Relaxed structures: amorphous SiO2/HfO2 with an oxide layer of 75% Ba and 25% Zr

Each slab has the added oxide between SiO2 below and HfO2 above. Learned potentials melted, quenched and relaxed it. DFT then relaxed only its middle, for up to 12 steps.

A slab (Ba6Hf24O106Si24Zr2), relaxed in r2SCAN:
162
Lattice="10.5 0 0 0 10.5 0 0 0 29" pbc="T T F"
O 0.8 4.905 5.083
O 2.121 7.28 5.067
O 0.813 2.128 5.428
O 10.127 7.461 5.438
O 3.674 9.359 5.372
O 4.831 1.484 5.476
O 3.021 3.514 5.544
Si 0.868 6.426 5.651
O 6.137 9.443 5.707
Si 1.425 3.586 5.831
O 0.05 10.174 5.841
Si 3.241 7.932 6.039
Si 4.831 10.38 5.95
Si 4.372 2.923 6.232
O 5.405 4.219 6.217
O 4.287 6.705 6.223
Si 9.913 8.779 6.391
O 6.742 6.724 6.46
Si 0.687 0.964 6.578
O 8.355 8.876 6.621
Si 6.857 8.357 6.703
Si 5.452 5.758 6.83
O 2.126 0.716 7.321
O 1.055 6.288 7.269
O 1.073 3.748 7.407
O 4.603 10.493 7.543
O 2.691 8.242 7.556
O 10.264 1.556 7.802
O 4.023 2.496 7.775
O 0.096 8.623 7.854
Si 3.498 0.993 8.173
Si 1.317 7.613 8.159
O 6.269 8.581 8.189
O 5.309 5.519 8.437
Si 0.381 2.865 8.561
O 6.434 0.792 9.293
O 9.752 3.734 9.353
Si 6.552 9.645 9.441
O 1.388 2.319 9.718
O 6.078 3.417 9.678
O 1.317 7.135 9.697
O 3.588 0.814 9.758
Si 5.122 4.716 9.829
O 7.987 9.293 9.992
Ba 8.35 6.714 10.132
Si 6.588 2.027 10.33
O 3.582 4.396 10.26
O 5.261 9.265 10.363
O 2.594 9.137 10.525
O 8.178 2.1 10.68
Si 3.894 10.041 10.724
Si 9.2 3.377 10.882
O 5.718 5.751 10.955
Si 2.067 7.704 11.056
Si 1.308 1.995 11.347
O 3.476 6.972 11.392
O 8.528 4.617 11.561
O 5.82 1.886 11.743
O 10.385 2.708 11.771
Si 2.918 4.308 11.781
O 1.225 0.52 11.885
Ba 9.329 10.2 11.971
O 2.577 2.744 12.065
O 1.602 5.118 12.203
Si 4.7 6.272 12.19
O 0.997 7.856 12.232
O 4.107 0.009 12.256
O 8.197 7.844 12.333
O 4.153 4.807 12.76
Si 5.358 0.866 12.948
O 5.609 7.07 13.192
O 6.6 10.339 13.17
Zr 7.083 8.427 13.707
Zr 1.053 6.377 13.831
Ba 7.426 4.821 13.963
O 2.973 7.077 14.107
Ba 2.291 9.869 14.094
O 4.823 1.537 14.266
O 9.676 6.252 14.403
O 8.668 9.27 14.789
O 0.873 8.056 15.167
Ba 3.091 3.096 15.3
O 7.397 7.112 15.381
O 1.573 5.434 15.833
Hf 9.579 7.737 15.832
Hf 3.233 6.866 16.029
O 4.975 7.988 15.971
O 1.299 0.612 16.06
O 8.041 3.997 16.111
O 4.411 5.252 16.136
Ba 7.991 0.572 16.577
Si 6.364 7.488 16.571
O 9.734 6.352 17.43
O 2.612 8.536 17.48
O 7.006 8.616 17.534
O 6.432 6.21 17.61
O 10.062 9.046 17.568
Hf 1.363 10.189 17.74
O 2.831 3.599 17.777
Hf 8.173 4.797 17.824
O 10.024 3.755 17.865
Hf 1.074 5.106 17.925
O 6.286 3.672 18.043
O 2.904 6.104 18.028
O 5.944 0.713 18.079
O 3.248 0.631 18.189
Hf 4.689 5.031 18.198
Si 4.65 0.226 18.898
O 0.975 1.325 19.018
O 8.344 1.43 18.96
Hf 2.805 7.671 19.344
Hf 9.826 7.86 19.285
Hf 6.552 2.309 19.422
Hf 2.824 2.449 19.393
Hf 9.927 2.531 19.439
O 0.971 6.577 19.383
Hf 6.655 7.72 19.408
O 8.218 6.532 19.456
O 4.779 6.725 19.456
O 4.638 9.274 19.648
O 1.214 3.843 19.821
O 8.171 3.815 19.804
O 1.214 9.097 19.778
O 4.436 3.898 19.855
O 8.18 9.062 19.902
O 4.665 1.403 20.032
O 2.908 2.736 21.471
O 6.405 2.738 21.473
O 9.906 2.733 21.475
O 2.907 7.984 21.487
O 6.405 7.986 21.487
O 9.906 7.982 21.486
O 2.907 0.01 21.674
O 6.41 0.011 21.677
O 9.907 0.005 21.679
O 2.906 5.263 21.672
O 6.412 5.262 21.677
O 9.909 5.26 21.673
Hf 1.157 4.148 21.957
Hf 8.159 4.148 21.96
Hf 4.658 4.15 21.957
Hf 1.159 9.396 21.97
Hf 4.657 9.398 21.97
Hf 8.156 9.396 21.972
Hf 2.908 1.487 23.056
Hf 6.408 1.486 23.058
Hf 9.908 1.482 23.059
Hf 2.908 6.729 23.066
Hf 6.41 6.731 23.068
Hf 9.909 6.729 23.066
O 1.16 2.777 23.428
O 4.654 2.778 23.428
O 8.154 2.775 23.43
O 1.158 8.024 23.442
O 4.656 8.024 23.442
O 8.153 8.022 23.444
O 1.158 0.338 23.489
O 4.658 0.339 23.487
O 8.158 0.337 23.492
O 1.157 5.582 23.488
O 4.658 5.583 23.486
O 8.163 5.582 23.491

A slab (Ba6Hf24O106Si24Zr2), relaxed in r2SCAN:
162
Lattice="10.5 0 0 0 10.5 0 0 0 30" pbc="T T F"
O 8.537 1.519 5.456
O 7.627 9.33 5.492
O 7.318 6.586 5.558
O 8.149 4.062 5.731
O 9.685 7.836 5.688
O 0.241 3.421 5.799
O 1.026 5.926 5.962
Si 9.214 2.897 6.115
O 5.529 4.662 6.103
Si 8.112 7.9 6.122
Si 7.677 0.293 6.187
Si 7.079 5.138 6.293
O 2.837 4.144 6.35
Si 0.442 7.311 6.541
O 6.146 0.677 6.62
Si 1.261 4.443 6.6
O 1.574 8.473 6.807
Si 4.309 4.074 7.029
O 4.557 2.524 7.341
O 8.451 0.153 7.605
O 9.367 2.627 7.713
O 7.882 7.853 7.743
Si 5.653 1.527 7.94
O 7.405 5.312 7.884
O 10.353 6.924 7.992
O 3.285 7.091 8.105
O 0.984 4.418 8.22
Si 2.449 8.462 8.19
Si 8.473 1.536 8.473
O 7.002 2.208 8.543
O 4.376 4.827 8.463
O 3.362 9.729 8.538
Si 7.291 6.694 8.733
O 5.745 7.101 8.881
Si 4.351 6.326 9.039
O 5.182 0.702 9.23
O 1.414 8.456 9.438
Si 0.362 7.257 9.514
Si 3.756 0.194 9.763
Si 1.034 4.425 9.829
O 2.703 1.405 9.9
O 8.987 1.162 9.958
O 1.038 5.987 10.221
O 7.689 6.334 10.224
O 2.37 3.859 10.47
O 10.266 3.741 10.6
O 4.068 6.478 10.618
O 9.768 7.681 10.608
Si 2.939 2.489 11.106
O 3.837 10.022 11.217
Si 8.64 6.825 11.39
Si 8.645 1.094 11.532
O 4.378 2.62 11.692
O 5.837 8.27 11.782
O 7.515 10.466 11.829
O 8.326 2.692 12.001
Si 9.53 3.862 12.049
Si 4.634 7.167 11.98
O 9.007 5.438 12.172
O 1.838 2.045 12.308
O 9.952 0.744 12.407
O 8.233 7.88 12.518
O 3.337 7.958 12.623
Si 7.035 9.053 12.619
Si 3.171 9.576 12.632
O 1.541 9.837 12.595
Si 0.956 0.804 12.976
O 5.037 6.016 13.026
O 10.383 3.72 13.395
Ba 5.898 3.101 13.511
O 2.325 5.171 13.858
O 3.665 10.381 13.909
Ba 0.221 7.012 13.964
O 6.825 9.323 14.129
Zr 1.772 3.372 14.316
O 1.042 1.241 14.534
O 3.592 2.681 14.668
Hf 4.006 5.937 14.801
O 3.927 7.823 15.295
O 5.527 5.109 15.61
O 5.577 0.632 15.682
Hf 3.673 0.919 15.654
O 0.704 8.465 15.882
O 8.832 7.011 16.105
Ba 6.278 8.378 16.296
O 7.829 2.351 16.393
O 1.599 3.537 16.403
O 2.395 6.003 16.409
Ba 10.156 1.443 16.74
Hf 2.591 8.192 16.762
O 2.723 10.197 16.952
Ba 7.689 4.879 17.091
Hf 6.317 1.494 17.29
Si 2.197 4.727 17.404
Hf 9.939 7.991 17.377
O 4.373 2.057 17.513
O 4.08 7.803 18.051
O 3.638 4.672 18.24
O 9.543 9.818 18.184
O 6.469 10.254 18.243
O 1.22 7.697 18.29
O 1.119 4.818 18.625
O 6.414 2.948 18.896
O 6.428 6.444 18.913
O 9.323 6.698 18.975
O 9.376 2.884 19.133
Hf 4.297 2.996 19.381
O 2.412 2.341 19.546
Hf 4.411 6.486 19.503
Hf 0.813 6.544 20.002
Ba 2.585 9.873 20.012
Hf 0.662 3.069 20.084
O 2.681 6.977 20.245
Hf 6.197 10.004 20.192
Hf 9.358 10.011 20.163
Hf 7.751 2.896 20.348
Zr 7.755 6.631 20.308
O 7.814 8.719 20.395
O 7.829 0.839 20.468
O 4.934 1.141 20.548
O 4.761 4.64 20.583
O 5.055 8.341 20.619
O 0.062 1.117 20.675
O 0.014 8.382 20.709
O 0.1 4.81 20.828
O 7.947 4.76 20.807
O 1.211 2.989 22.335
O 6.459 2.994 22.314
O 1.21 6.494 22.337
O 6.457 6.498 22.316
O 1.211 9.996 22.336
O 6.456 10.005 22.312
O 3.93 2.996 22.518
O 9.184 2.991 22.522
O 3.927 6.497 22.514
O 9.184 6.494 22.525
O 3.927 9.997 22.516
O 9.184 9.993 22.52
Hf 5.047 1.247 22.797
Hf 10.302 1.242 22.817
Hf 5.045 4.747 22.797
Hf 10.299 4.742 22.819
Hf 5.044 8.249 22.795
Hf 10.3 8.245 22.819
Hf 2.466 2.993 23.916
Hf 7.707 2.992 23.903
Hf 2.466 6.495 23.917
Hf 7.707 6.495 23.904
Hf 2.466 9.995 23.917
Hf 7.707 9.996 23.901
O 1.171 1.246 24.294
O 3.615 1.244 24.334
O 8.857 1.241 24.335
O 6.415 1.251 24.273
O 1.169 4.744 24.294
O 3.613 4.746 24.332
O 6.414 4.749 24.271
O 8.853 4.742 24.335
O 1.17 8.246 24.294
O 3.614 8.245 24.333
O 8.854 8.245 24.337
O 6.414 8.254 24.266

A slab (Ba6Hf24O106Si24Zr2), relaxed in r2SCAN:
162
Lattice="10.5 0 0 0 10.5 0 0 0 30" pbc="T T F"
O 0.289 7.352 5.487
O 8.168 8.371 5.485
O 7.539 0.433 5.645
O 5.524 9.154 5.617
O 8.546 5.795 5.694
O 2.95 8.216 5.691
O 7.878 3.098 6.021
Si 9.219 7.242 6.019
Si 7.068 9.426 6.087
O 3.415 0.221 6.347
Si 4.06 9.236 6.346
O 9.895 1.526 6.414
O 10.325 4.081 6.392
Si 1.636 7.568 6.413
Si 8.265 1.59 6.522
O 1.94 2.366 6.54
Si 8.732 4.411 6.513
Si 0.412 2.685 6.957
O 2.099 6.208 7.186
Si 2.875 1.327 7.391
O 9.375 7.399 7.637
O 1.203 8.597 7.603
O 7.112 9.356 7.719
O 4.313 8.902 7.897
O 4.19 2.051 8.037
O 7.849 1.303 8.101
O 8.316 4.594 8.057
Si 10.303 8.498 8.4
O 9.588 9.929 8.351
O 1.874 0.763 8.581
O 0.317 2.795 8.585
O 5.764 4.244 8.586
O 3.12 4.274 8.611
Si 2.657 5.803 8.66
Si 8.041 10.284 8.686
Si 4.426 3.384 8.939
O 3.954 6.67 9.116
Si 7.238 4.469 9.257
Si 4.356 8.216 9.362
Si 1.025 1.752 9.625
O 1.388 5.805 9.662
O 0.078 8.067 9.929
O 5.881 8.245 9.942
O 7.512 5.775 10.158
O 7.843 10.105 10.273
O 7.267 3.304 10.427
O 1.979 2.779 10.498
O 3.375 8.758 10.511
O 4.528 3.243 10.614
O 0.041 1.105 10.672
Si 0.688 6.762 10.726
O 5.933 1.216 10.93
Si 6.037 2.756 11.393
O 9.857 6.14 11.408
Si 7.029 0.232 11.57
Si 8.211 6.012 11.629
Si 6.045 8.089 11.553
Si 3.071 3.022 11.652
O 1.724 7.233 11.842
O 7.492 7.446 12.008
O 4.698 7.354 12.054
Si 3.065 8.201 12.148
Ba 10.074 9.558 12.118
O 3.38 1.583 12.279
O 6.174 9.542 12.27
O 2.236 9.694 12.341
Ba 9.723 2.986 12.429
O 8.044 0.897 12.595
O 2.896 4.204 12.642
O 8.036 4.961 12.775
O 5.91 3.11 12.901
Si 2.66 0.473 13.191
O 1.256 1.137 13.772
O 3.2 7.973 13.809
Ba 4.944 5.468 13.918
O 3.66 0.166 14.387
O 10.151 9.671 14.607
Si 0.224 0.583 15.012
O 9.726 1.925 15.035
Ba 6.98 1.508 15.261
Zr 4.022 8.858 15.445
O 5.528 7.658 15.459
Ba 3.339 2.281 16.048
Ba 8.073 7.851 16.056
O 4.922 4.344 16.287
O 1.072 0.719 16.402
O 8.228 10.306 16.543
O 5.055 10.434 16.474
Hf 10.095 2.915 16.83
O 1.371 3.842 16.79
O 8.424 3.915 16.818
O 2.739 8.818 17.062
Hf 4.967 5.061 18.055
Hf 1.536 9.946 18.083
O 9.838 1.492 18.233
O 3.165 6.15 18.244
O 6.684 6.308 18.175
O 9.604 6.501 18.163
O 10.168 9.148 18.197
O 3.172 0.738 18.349
O 6.689 1.141 18.339
O 6.719 9.003 18.331
Hf 5.149 10.311 18.411
Zr 8.44 10.259 18.472
O 3.516 3.579 18.695
O 10.228 4.042 18.675
Hf 1.709 4.702 18.66
Hf 8.29 4.929 18.674
O 6.318 3.872 18.93
Hf 10.121 7.619 19.705
O 1.604 8.613 19.669
O 4.666 8.716 19.687
Hf 6.648 7.562 19.823
Hf 3.005 2.001 19.924
Hf 3.182 7.372 19.885
Hf 6.799 2.267 19.972
Hf 10.158 2.418 20.001
O 8.434 8.682 20.038
O 1.507 3.369 20.181
O 8.421 3.478 20.187
O 1.351 6.112 20.234
O 1.3 0.864 20.25
O 4.921 1.165 20.293
O 4.92 6.175 20.32
O 8.419 0.95 20.358
O 8.278 6.176 20.362
O 3.128 2.064 22.003
O 6.624 2.061 22.002
O 10.127 2.059 22.002
O 3.12 7.312 21.998
O 6.627 7.31 22
O 10.129 7.309 22
O 3.126 4.786 22.193
O 6.627 4.784 22.193
O 10.127 4.781 22.189
O 3.127 10.038 22.194
O 6.626 10.034 22.192
O 10.127 10.033 22.191
Hf 1.378 0.654 22.485
Hf 4.878 0.654 22.486
Hf 8.377 0.651 22.484
Hf 1.376 5.903 22.482
Hf 4.876 5.901 22.481
Hf 8.378 5.901 22.482
Hf 3.126 3.318 23.586
Hf 6.626 3.316 23.585
Hf 10.127 3.317 23.584
Hf 3.125 8.566 23.582
Hf 6.626 8.567 23.581
Hf 10.127 8.566 23.582
O 4.872 7.276 23.949
O 1.377 2.026 23.957
O 4.877 2.027 23.958
O 8.376 2.025 23.953
O 1.374 4.468 24.011
O 4.876 4.468 24.011
O 8.378 4.467 24.012
O 1.376 7.275 23.955
O 8.378 7.275 23.952
O 1.375 9.717 24.012
O 4.877 9.716 24.011
O 8.376 9.716 24.011

A slab (Ba6Hf24O106Si24Zr2), relaxed in r2SCAN:
162
Lattice="10.5 0 0 0 10.5 0 0 0 30" pbc="T T F"
O 8.62 4.161 5.364
O 0.747 5.16 5.522
O 5.714 4.137 5.556
O 2.702 7.331 5.649
O 5.277 7.773 5.835
O 3.892 2.138 5.984
Si 7.195 4.681 6.034
O 7.341 6.293 5.973
Si 10.064 4.243 6.183
Si 2.022 5.938 6.239
O 3.81 9.864 6.161
O 3.202 4.806 6.272
Si 4.367 3.67 6.406
Si 3.845 8.242 6.403
O 0.061 2.708 6.532
O 7.486 8.92 6.622
Si 6.628 7.547 6.689
O 9.301 0.423 6.802
Si 3.911 0.792 6.942
O 9.757 8.275 7.535
Si 8.727 9.537 7.453
O 7.202 4.192 7.572
O 9.688 4.899 7.635
O 1.394 6.51 7.621
Si 9.943 1.676 7.657
O 5.21 1.019 7.938
O 2.667 0.768 7.952
O 4.679 3.568 7.996
O 3.847 7.892 8.007
O 6.277 7.185 8.256
Si 0.535 7.675 8.342
Si 8.517 4.153 8.492
O 8.979 2.593 8.608
O 1.433 8.998 8.585
O 0.371 0.977 8.788
Si 5.148 2.332 8.924
O 8.257 10.079 8.903
Si 1.675 0.043 8.989
Si 4.896 7.31 9.114
O 6.562 2.67 9.709
O 8.181 5.051 9.742
O 0.07 7.096 9.793
O 4.503 6.027 9.983
O 4.186 1.945 10.179
O 4.745 8.515 10.167
Si 8.015 10.264 10.475
O 1.935 0.187 10.559
O 6.416 10.325 10.585
O 2.055 5.709 10.795
O 8.397 1.257 11.072
Si 7.193 2.395 11.189
Si 0.631 6.39 11.166
Si 8.496 5.114 11.299
Si 5.401 9.328 11.34
Si 3.582 5.919 11.373
O 8.579 9.056 11.411
O 10.106 5.086 11.48
Ba 0.771 2.445 11.592
Si 4.478 1.485 11.711
O 7.917 3.697 11.88
O 7.813 6.436 11.884
O 4.107 4.502 11.979
O 4.38 10.372 12.046
O 5.977 1.969 12.165
O 6.233 8.433 12.383
O 3.693 7.07 12.477
O 0.605 7.286 12.464
Si 7.837 7.997 12.451
O 3.359 2.138 12.643
Ba 1.906 9.426 12.873
Si 3.424 3.686 13.258
O 1.914 4.137 13.439
O 0.557 1.154 13.711
O 8.164 7.922 13.97
O 4.566 3.913 14.388
Ba 5.604 6.367 14.371
Ba 0.974 6.073 14.9
O 3.073 2.033 15.37
Zr 1.226 1.35 15.497
O 1.817 9.914 15.683
O 10.135 7.928 16.05
Ba 7.994 9.193 16.157
Hf 4.349 3.287 16.327
O 0.531 3.306 16.488
O 2.796 4.736 16.499
O 5.821 4.797 16.578
O 6.172 7.507 16.608
Ba 8.176 3.569 16.818
O 10.138 0.533 16.895
O 5.794 1.993 17.082
Hf 0.796 8.976 17.137
Si 1.767 3.844 17.382
O 1.927 7.409 17.625
O 2.776 2.612 17.874
Zr 5.974 6.301 18.073
O 7.798 5.337 18.546
O 8.182 2.095 18.745
O 1.339 4.756 18.681
O 7.654 10.188 18.739
Hf 9.665 0.714 18.84
Hf 6.271 1.208 18.826
O 4.336 5.062 18.826
O 9.794 8.965 18.778
O 1.3 10.209 18.927
O 4.332 0.14 18.986
Hf 2.804 6.462 19.106
O 4.506 7.617 19.113
Hf 2.588 1.187 19.424
O 0.536 2.134 19.558
O 7.037 7.468 19.738
O 5.566 2.47 20.101
Hf 8.089 5.847 20.41
O 2.348 7.894 20.437
Hf 7.983 9.046 20.396
Hf 4.297 9.17 20.417
Hf 1.011 3.835 20.531
Hf 4.514 4.005 20.548
Hf 0.574 8.833 20.5
O 2.814 2.73 20.666
O 9.806 4.893 20.916
O 2.631 5.222 20.927
O 9.472 7.573 20.852
O 6.145 10.013 20.907
O 9.661 10.388 20.915
O 6.21 5.182 20.992
O 2.735 10.392 21.031
O 0.925 3.874 22.623
O 4.423 3.879 22.62
O 7.932 3.873 22.623
O 0.928 9.123 22.631
O 4.427 9.127 22.628
O 7.936 9.122 22.631
O 7.928 1.149 22.825
O 0.924 1.151 22.826
O 4.425 1.153 22.82
O 0.926 6.401 22.824
O 4.428 6.405 22.816
O 7.929 6.402 22.82
Hf 2.674 0.039 23.113
Hf 6.176 0.04 23.112
Hf 9.678 0.037 23.117
Hf 2.677 5.291 23.104
Hf 6.177 5.292 23.104
Hf 9.678 5.288 23.108
Hf 0.925 2.628 24.211
Hf 4.425 2.629 24.205
Hf 7.926 2.626 24.209
Hf 0.928 7.874 24.215
Hf 4.429 7.875 24.21
Hf 7.93 7.873 24.214
O 2.676 1.483 24.635
O 6.174 1.482 24.633
O 9.674 1.48 24.639
O 2.674 3.923 24.579
O 6.174 3.922 24.575
O 9.675 3.922 24.584
O 2.681 6.728 24.632
O 6.178 6.729 24.631
O 9.677 6.727 24.636
O 2.676 9.171 24.587
O 6.179 9.171 24.584
O 9.681 9.169 24.593

A slab (Ba6Hf24O106Si24Zr2), relaxed in r2SCAN:
162
Lattice="10.5 0 0 0 10.5 0 0 0 29" pbc="T T F"
O 6.755 5.609 5.114
O 3.919 6.022 5.104
O 9.316 6.219 5.121
O 10.026 8.776 5.12
O 8.464 3.611 5.288
O 1.366 6.71 5.286
O 8.96 0.891 5.503
Si 8.218 5.173 5.687
Si 10.4 7.28 5.688
O 2.693 2.35 5.801
Si 5.292 5.45 5.787
O 5.055 3.831 5.855
O 0.951 0.298 5.968
Si 9.948 10.167 5.97
Si 2.692 6.386 6.138
Si 8.991 2.382 6.207
O 4.995 1.237 6.495
Si 4.161 2.634 6.472
O 0.071 2.704 6.479
Si 1.38 1.749 6.566
O 3.12 7.67 7.032
O 5.299 9.043 7.106
O 2.547 5.173 7.231
O 5.401 6.365 7.154
O 8.339 5.241 7.306
O 10.437 7.407 7.319
O 9.418 9.768 7.469
Si 5.199 0.071 7.621
O 8.08 2.36 7.561
Si 4.609 7.704 7.689
O 3.86 3.095 7.995
O 1.715 1.569 8.13
O 6.625 0.3 8.329
Si 9.597 8.398 8.319
O 3.906 0.121 8.6
Si 3.162 4.442 8.559
O 8.208 7.57 8.588
Si 8.342 5.941 8.747
Si 7.532 1.579 8.904
O 1.961 9.242 9.016
Si 2.364 0.355 9.051
O 6.928 5.486 9.33
O 4.367 7.941 9.254
O 4.336 5.236 9.404
O 1.977 4.265 9.648
O 8.702 1.09 9.814
O 6.336 2.332 9.768
O 9.518 5.547 9.787
O 10.01 8.76 9.815
Si 2.891 8.217 9.912
O 2.144 6.841 10.239
Si 5.687 5.568 10.359
O 2.059 0.731 10.618
Ba 6.44 9.313 10.835
Si 2.103 5.344 10.886
Si 6.018 2.702 11.343
O 5.772 6.872 11.27
O 3.289 9.024 11.269
Ba 10.163 2.308 11.44
O 6.019 4.337 11.375
Si 9.686 5.697 11.427
Si 9.796 8.793 11.442
O 0.732 5.239 11.72
O 4.447 2.49 11.814
Si 2.154 10.078 11.844
O 3.29 4.949 11.874
O 9.53 7.235 11.882
O 0.749 9.292 11.94
O 8.613 9.642 12.059
O 8.871 4.705 12.343
O 7.038 2.034 12.352
Si 3.532 3.528 12.732
O 2.109 2.879 13.004
O 2.539 0.023 13.282
Ba 6.658 5.231 13.703
O 10.452 1.834 13.971
O 4.229 4.104 14.081
Ba 8.204 0.937 14.379
Zr 1.789 1.449 14.676
Ba 10.422 4.505 14.733
O 3.875 1.222 15.062
O 5.096 6.355 15.435
Ba 3.735 8.771 15.388
O 8.126 3.525 15.507
O 6.198 0.164 15.79
O 1.71 3.155 15.893
Zr 3.929 4.928 15.983
O 1.581 0.012 16.076
Si 5.078 1.355 16.055
O 2.35 6.229 16.128
O 5.476 2.93 16.241
Hf 7.205 3.546 17.206
O 8.103 5.438 17.47
O 4.794 0.823 17.589
O 7.888 8.531 17.608
O 7.589 1.528 17.685
O 10.419 1.542 17.716
O 0.266 5.079 17.661
O 5.547 5.098 17.688
O 5.358 8.445 17.724
O 2.659 8.584 17.687
Hf 1.232 3.202 17.848
O 0.175 8.473 17.765
Hf 1.475 6.849 17.912
Hf 6.657 10.182 17.939
O 2.991 4.315 17.992
Hf 6.771 6.858 18.081
Hf 1.407 10.288 18.057
O 2.38 1.704 18.455
O 8.186 3.449 19.123
Hf 9.123 1.576 19.219
Hf 9.362 5.132 19.209
Hf 9.297 8.566 19.248
Hf 4.306 5.001 19.299
O 2.965 6.649 19.277
Hf 4.013 8.46 19.256
Hf 4.061 1.312 19.381
O 8.117 10.272 19.417
O 8.14 6.831 19.568
O 2.885 10.115 19.595
O 5.064 3.146 19.725
O 0.182 3.333 19.712
O 0.21 6.757 19.705
O 5.472 6.75 19.736
O 5.46 10.216 19.723
O 0.109 10.263 19.717
O 4.234 1.491 21.401
O 9.484 1.496 21.399
O 4.238 4.992 21.402
O 9.487 4.997 21.401
O 4.24 8.497 21.404
O 9.491 8.489 21.402
O 1.509 1.49 21.595
O 6.758 1.492 21.598
O 1.513 4.992 21.597
O 6.762 4.992 21.596
O 1.518 8.491 21.596
O 6.765 8.49 21.597
Hf 0.395 3.241 21.882
Hf 5.644 3.242 21.885
Hf 0.397 6.742 21.886
Hf 5.648 6.741 21.886
Hf 0.398 10.239 21.882
Hf 5.646 10.24 21.886
Hf 2.98 1.49 22.984
Hf 8.229 1.492 22.983
Hf 2.98 4.989 22.985
Hf 8.232 4.992 22.985
Hf 2.983 8.49 22.987
Hf 8.234 8.49 22.986
O 9.524 10.243 23.35
O 1.831 3.239 23.412
O 4.271 3.241 23.354
O 7.081 3.243 23.413
O 9.522 3.244 23.351
O 1.834 6.741 23.415
O 4.275 6.739 23.355
O 7.085 6.741 23.415
O 9.526 6.741 23.357
O 1.833 10.239 23.411
O 4.275 10.242 23.359
O 7.084 10.24 23.412

A slab (Ba6Hf24O106Si24Zr2), relaxed in r2SCAN:
162
Lattice="10.5 0 0 0 10.5 0 0 0 30" pbc="T T F"
O 10.09 9.16 5.397
O 9.346 1.275 5.481
O 10.116 6.56 5.466
O 9.196 4.045 5.612
O 2.081 8.043 5.706
Si 0.441 7.893 5.978
O 7.469 5.895 6.147
Si 9.2 10.285 6.173
Si 9.087 5.543 6.258
O 4.703 9.292 6.296
O 7.614 9.796 6.269
Si 9.341 2.633 6.402
O 5.853 1.203 6.463
O 4.55 5.86 6.453
Si 3.198 8.731 6.778
Si 6.062 10.117 6.808
O 5.995 3.833 6.924
Si 6.083 5.442 6.92
O 0.166 2.857 7.304
Si 6.465 2.39 7.406
O 8.076 2.392 7.381
O 2.293 9.936 7.373
O 0.282 7.858 7.62
O 10.027 10.475 7.578
O 1.754 5.787 7.721
Si 3.392 6.002 7.654
O 9.614 5.577 7.834
O 3.493 7.612 7.931
Si 1.002 10.329 8.272
O 6.267 6.156 8.363
Si 0.398 6.431 8.43
O 6.15 9.936 8.425
O 3.85 4.76 8.624
Si 0.568 2.601 8.846
O 1.461 1.271 8.854
O 6.029 2.026 8.924
O 1.507 3.771 9.406
Si 6.355 0.594 9.599
O 0.817 9.445 9.616
O 9.772 2.424 9.759
Si 3.086 3.878 9.8
O 3.623 9.988 9.918
O 3.671 2.373 9.973
Si 6.324 6.379 9.986
O 0.365 6.812 9.978
O 7.883 0.509 10.108
O 5.246 7.57 10.301
O 2.687 7.661 10.457
Si 1.159 8.162 10.505
Si 3.767 0.921 10.736
O 7.771 6.779 10.65
Si 3.997 8.577 10.734
Si 8.722 1.744 10.775
O 5.952 4.973 10.82
O 5.429 0.689 10.966
O 7.672 2.913 11.109
O 3.084 4.661 11.226
Si 6.82 4.024 11.883
O 2.722 0.993 11.966
O 9.521 1.141 12.021
O 0.775 8.572 12.015
O 0.857 3.595 12.308
Si 8.069 6.636 12.299
O 4.181 8.905 12.279
Si 2.057 4.639 12.516
Zr 0.867 1.635 12.62
O 7.788 5.059 12.652
O 1.6 6.181 12.725
O 9.576 6.853 12.828
O 5.91 3.289 12.997
Si 0.568 7.387 13.136
O 7.051 7.563 13.076
Ba 4.658 6.544 13.296
Ba 6.317 9.895 13.413
O 2.946 4.261 13.804
O 0.78 1.292 14.446
Si 6.041 2.531 14.508
O 7.263 1.513 14.625
O 0.926 7.93 14.574
O 4.53 1.91 14.749
Ba 2.704 10.068 14.956
O 4.663 8.502 15.063
Hf 3.873 3.873 15.514
O 6.008 3.725 15.612
O 4.379 5.808 15.767
Ba 9.257 1.296 16.312
Zr 4.586 7.583 16.788
O 2.622 3.792 16.935
Ba 0.253 7.136 16.9
O 9.93 9.459 17.228
O 2.979 8.641 17.428
O 6.254 8.465 17.452
Ba 6.553 4.419 18.1
O 8.665 2.93 18.536
O 4.277 5.941 18.601
O 4.573 3.07 18.746
O 8.745 5.72 18.7
O 4.704 0.39 18.815
O 8.114 0.429 18.758
O 1.18 5.478 18.843
O 1.088 2.869 18.854
Hf 2.88 4.073 18.927
Hf 6.438 9.693 19.019
O 1.258 0.007 19.078
Hf 9.764 9.642 19.158
Hf 10.038 4.109 19.306
Hf 3.131 9.604 19.267
O 10.358 7.829 19.747
O 7.966 8.567 19.789
O 4.996 8.564 19.878
O 2.689 7.959 20.322
Hf 4.782 1.828 20.362
Hf 8.154 1.764 20.399
Hf 4.57 6.727 20.404
Hf 8.352 6.736 20.355
Hf 1.224 1.577 20.456
O 6.539 2.881 20.472
Hf 1.262 6.631 20.494
O 2.911 2.779 20.59
O 6.484 5.973 20.682
O 9.933 2.83 20.833
O 3.016 0.305 20.939
O 6.476 0.341 20.87
O 9.908 0.299 20.887
O 2.972 5.431 20.893
O 9.973 5.511 20.965
O 1.211 1.478 22.569
O 4.722 1.473 22.573
O 8.222 1.477 22.571
O 1.206 6.725 22.566
O 4.721 6.722 22.568
O 8.21 6.728 22.569
O 1.211 4.202 22.76
O 4.714 4.196 22.758
O 8.211 4.201 22.762
O 4.719 9.449 22.761
O 1.216 9.452 22.756
O 8.217 9.45 22.766
Hf 2.962 5.315 23.047
Hf 9.96 5.32 23.05
Hf 2.967 0.068 23.052
Hf 6.47 0.068 23.055
Hf 9.967 0.072 23.053
Hf 6.463 5.319 23.052
Hf 1.213 7.985 24.146
Hf 4.716 7.982 24.149
Hf 1.212 2.735 24.151
Hf 4.715 2.735 24.152
Hf 8.214 2.734 24.152
Hf 8.216 7.982 24.154
O 2.964 1.443 24.52
O 6.471 1.444 24.524
O 9.967 1.444 24.526
O 2.963 6.693 24.512
O 6.465 6.693 24.525
O 9.961 6.694 24.522
O 2.963 3.884 24.577
O 6.46 3.885 24.581
O 9.962 3.886 24.579
O 2.964 9.132 24.578
O 6.464 9.134 24.583
O 9.97 9.135 24.579
